Relaxed crystal structures

MoRu3P2 (Pmc21), relaxed in r2SCAN:
{"group": "Pmc2_1", "cell": {"a": 3.893, "b": 6.818, "c": 6.002}, "sites": [["Mo", "2a", 0, 0.088, 0], ["Ru", "2a", 0, 0.3242, 0.3816], ["Ru", "2b", 0.5, 0.1804, 0.6651], ["Ru", "2b", 0.5, 0.4054, 0.0533], ["P", "2a", 0, 0.3615, 0.767], ["P", "2b", 0.5, 0.137, 0.2838]]}

Fe3NiP2 (Pmc21), relaxed in r2SCAN:
{"group": "Pmc2_1", "cell": {"a": 3.487, "b": 6.531, "c": 5.744}, "sites": [["Fe", "2a", 0, 0.0832, 0], ["Ni", "2a", 0, 0.3202, 0.3884], ["Fe", "2b", 0.5, 0.1875, 0.6664], ["Fe", "2b", 0.5, 0.4104, 0.0686], ["P", "2a", 0, 0.364, 0.7758], ["P", "2b", 0.5, 0.1217, 0.2903]]}

NiBe3P2 (Pn-3m), relaxed in r2SCAN:
{"group": "Pn-3m", "origin": 1, "cell": {"a": 5.15}, "sites": [["Ni", "2a", 0, 0, 0], ["P", "4b", 0.25, 0.25, 0.25], ["Be", "6d", 0, 0.5, 0.5]]}

Cr3BeP2 (Pmc21), relaxed in r2SCAN:
{"group": "Pmc2_1", "cell": {"a": 3.474, "b": 7.025, "c": 5.899}, "sites": [["Cr", "2a", 0, 0.0774, 0], ["Be", "2a", 0, 0.3141, 0.408], ["Cr", "2b", 0.5, 0.2035, 0.6661], ["Cr", "2b", 0.5, 0.4103, 0.0875], ["P", "2a", 0, 0.3886, 0.7886], ["P", "2b", 0.5, 0.1134, 0.2938]]}

Cr3SiP2 (Pnma), relaxed in r2SCAN:
{"group": "Pnma", "cell": {"a": 5.315, "b": 10.42, "c": 6.047}, "sites": [["Cr", "4c", 0.0029, 0.25, 0.195], ["Cr", "8d", 0.0143, 0.5743, 0.2019], ["Si", "4c", 0.1745, 0.25, 0.5872], ["P", "8d", 0.1885, 0.5901, 0.5709]]}

Cr3SiP2 (Pnma), no spin, relaxed in r2SCAN:
{"group": "Pnma", "cell": {"a": 5.334, "b": 9.154, "c": 5.971}, "sites": [["Cr", "4c", 0.0077, 0.25, 0.1883], ["Cr", "8d", 0.0069, 0.5755, 0.1831], ["Si", "4c", 0.1754, 0.25, 0.5682], ["P", "8d", 0.1749, 0.586, 0.5616]]}

MgNi3P2 (C2/m), relaxed in r2SCAN:
{"group": "C2/m", "cell": {"a": 14.779, "b": 3.536, "c": 8.975, "beta": 107.04}, "sites": [["Mg", "2a", 0, 0, 0], ["Mg", "4i", 0.1528, 0, 0.6969], ["Ni", "2d", 0, 0.5, 0.5], ["Ni", "4i", 0.1809, 0.5, 0.9651], ["Ni", "4i", 0.2777, 0.5, 0.6116], ["Ni", "4i", 0.1185, 0.5, 0.1959], ["Ni", "4i", 0.0433, 0, 0.325], ["P", "4i", 0.1993, 0, 0.135], ["P", "4i", 0.0407, 0.5, 0.7838], ["P", "4i", 0.1376, 0.5, 0.4537]]}

MgNi3P2 (Pmmn), relaxed in r2SCAN:
{"group": "Pmmn", "origin": 1, "cell": {"a": 3.611, "b": 10.378, "c": 12}, "sites": [["Mg", "4e", 0, 0.3238, 0.7904], ["Mg", "2b", 0, 0.5, 0.5269], ["Ni", "2a", 0, 0, 0.3001], ["Ni", "4e", 0, 0.1674, 1.0051], ["Ni", "2b", 0, 0.5, 0.9864], ["Ni", "4e", 0, 0.3745, 0.2911], ["Ni", "4e", 0, 0.1972, 0.5673], ["Ni", "2a", 0, 0, 0.8396], ["P", "2a", 0, 0, 0.124], ["P", "4e", 0, 0.3436, 0.112], ["P", "4e", 0, 0.1837, 0.3823], ["P", "2a", 0, 0, 0.6498]]}

MgNi3P2 (Amm2), relaxed in r2SCAN:
{"group": "Amm2", "cell": {"a": 3.707, "b": 3.649, "c": 11.742}, "sites": [["Mg", "2b", 0.5, 0, 0.59], ["Ni", "2a", 0, 0, 0.1797], ["Ni", "2a", 0, 0, 0.3906], ["Ni", "2b", 0.5, 0, 0.8891], ["P", "2a", 0, 0, -0.001], ["P", "2b", 0.5, 0, 0.2752]]}
